Relaxed structures: P63/mmc Ti(0001) on P63/mmc WSe2(0001)

4 cells of Ti(0001) on 3 of WSe2(0001), with [2-1-10] along [1-100]; the film is strained by −2.5% and −2.5% in the plane and +1.5% along its normal. The learned potential PET-MAD placed the film on the substrate, for up to three pairs of terminations. DFT then relaxed up to 6 Å on each side of the interface, with the rest of the substrate held and the rest of the film rigid, and the same atoms of each slab alone.

The strained slab of P63/mmc Ti(0001) alone (Ti20), relaxed in r2SCAN+rVV10:
20
Lattice="0 5.7146 0 -4.949 -2.8573 0 0 0 22.4" pbc="T T F"
Ti -3.306 -0.948 6.593
Ti -0.832 0.48 6.593
Ti -3.306 1.909 6.593
Ti -0.832 3.337 6.593
Ti -4.137 -2.387 8.787
Ti -1.662 -0.958 8.787
Ti -4.137 0.47 8.787
Ti -1.662 1.899 8.787
Ti -3.311 -0.958 11.196
Ti -0.837 0.47 11.196
Ti -3.311 1.899 11.196
Ti -0.837 3.328 11.196
Ti -4.137 -2.389 13.588
Ti -1.663 -0.96 13.588
Ti -4.137 0.468 13.588
Ti -1.663 1.897 13.588
Ti -3.32 -0.965 15.792
Ti -0.846 0.464 15.792
Ti -3.32 1.893 15.792
Ti -0.846 3.321 15.792
